Relaxed point defects in RuB (P-6m2)

Each is one defect in a periodic cell, named by the atoms that it adds and removes. Nearby atoms may have rearranged, and its site needn't be the most stable one. Unless it was free, the lattice is the bulk crystal's, which may come from another functional.

V in place of one Ru atom (B32Ru31V, net moment 2.1 μB), relaxed in r2SCAN:
64
Lattice="-1.4285 7.4226 -5.689 -7.1424 -2.4742 -5.689 -7.1424 -2.4742 5.689" pbc="T T T"
B -10.015 4.117 -9.91
Ru -9.998 2.471 -8.526
Ru -7.138 2.471 -8.528
Ru -5.705 4.952 -8.528
B -11.427 1.647 -7.105
B -8.565 1.647 -7.105
B -9.997 4.124 -7.103
B -7.134 4.123 -7.108
V -7.139 -2.472 -5.688
Ru -11.423 0.002 -5.688
Ru -8.559 -0.016 -5.688
Ru -5.725 -0.022 -5.688
Ru -12.875 2.476 -5.688
Ru -9.994 2.477 -5.688
Ru -7.137 2.471 -5.688
Ru -4.284 2.478 -5.688
Ru -5.704 4.952 -5.688
Ru -2.839 4.976 -5.688
B -12.85 -0.817 -4.271
B -9.989 -0.826 -4.268
B -11.427 1.647 -4.271
B -8.565 1.647 -4.27
B -5.71 1.649 -4.268
B -9.997 4.124 -4.273
B -7.134 4.123 -4.267
B -4.279 4.127 -4.268
B -7.141 -0.801 -4.221
B -14.263 1.642 -4.222
Ru -7.138 -2.472 -2.854
Ru -12.849 -2.467 -2.849
Ru -10.002 -2.474 -2.837
Ru -11.421 0 -2.842
Ru -8.569 0.008 -2.837
Ru -5.706 0.007 -2.837
Ru -9.998 2.471 -2.849
Ru -7.138 2.471 -2.847
Ru -4.278 2.475 -2.844
Ru -5.705 4.952 -2.847
B -10.015 4.117 -1.465
B -7.121 4.116 -1.464
B -11.433 -3.3 -1.412
B -12.852 -0.825 -1.419
B -9.999 -0.821 -1.408
B -7.138 -0.82 -1.414
B -4.276 -0.822 -1.416
B -2.846 1.648 -1.418
B -11.422 1.653 -1.419
B -8.568 1.661 -1.412
B -5.708 1.657 -1.416
Ru -10 -2.472 0.001
Ru -7.138 -2.472 0.001
Ru -8.569 0.006 0.001
Ru -5.709 0.001 0.001
Ru -2.833 0.004 0.001
Ru -7.149 2.496 0.001
B -11.433 -3.301 1.415
B -9.999 -0.821 1.411
B -7.138 -0.82 1.416
B -4.276 -0.822 1.419
B -8.568 1.661 1.415
Ru -10.002 -2.474 2.84
Ru -8.569 0.008 2.84
Ru -7.138 -2.472 2.857
B -7.141 -0.801 4.224
